Relaxed surfaces of La2Si2N4O (P21)

Miller indices refer to the conventional cell with roughly a = 5.2 Å, b = 4.9 Å, c = 9.3 Å, beta = 89.0°. A slab's termination, or an adsorbate's site, needn't be the most stable one. Unless it was free, the lattice is the bulk crystal's, which may come from another functional.

A (001) slab (8 La, 16 N, 4 O and 8 Si atoms), relaxed in PBEsol:
36
Lattice="4.7926 0 0 0 5.1937 0 0 0 35.2441" pbc="T T F"
O 1.198 1.322 8.113
La 2.33 0.126 9.508
La 0.067 2.507 9.522
N 0.02 0.048 10.321
N 2.395 2.571 10.325
Si 2.131 3.033 11.936
Si 4.521 4.788 11.932
N 0.39 3.182 12.225
N 2.783 4.641 12.221
N 0.388 0.584 13.215
N 2.786 2.044 13.221
Si 2.128 0.435 13.508
Si 4.526 2.193 13.509
N 2.407 0.013 15.128
N 0.007 2.613 15.129
La 2.401 2.648 15.926
La 0.01 5.193 15.929
O 1.204 1.323 17.622
O 3.601 3.919 17.622
La 2.407 0.05 19.315
La 0.005 2.594 19.318
N 0.011 0.036 20.117
N 2.404 2.629 20.115
Si 2.13 3.05 21.735
Si 4.525 4.808 21.736
N 0.389 3.199 22.023
N 2.784 4.659 22.029
N 0.387 0.601 23.023
N 2.786 2.061 23.019
Si 2.125 0.454 23.312
Si 4.527 2.21 23.308
N 2.417 0.001 24.923
N 4.791 2.672 24.92
La 2.463 2.736 25.723
La 4.726 5.116 25.736
O 3.594 3.921 27.131
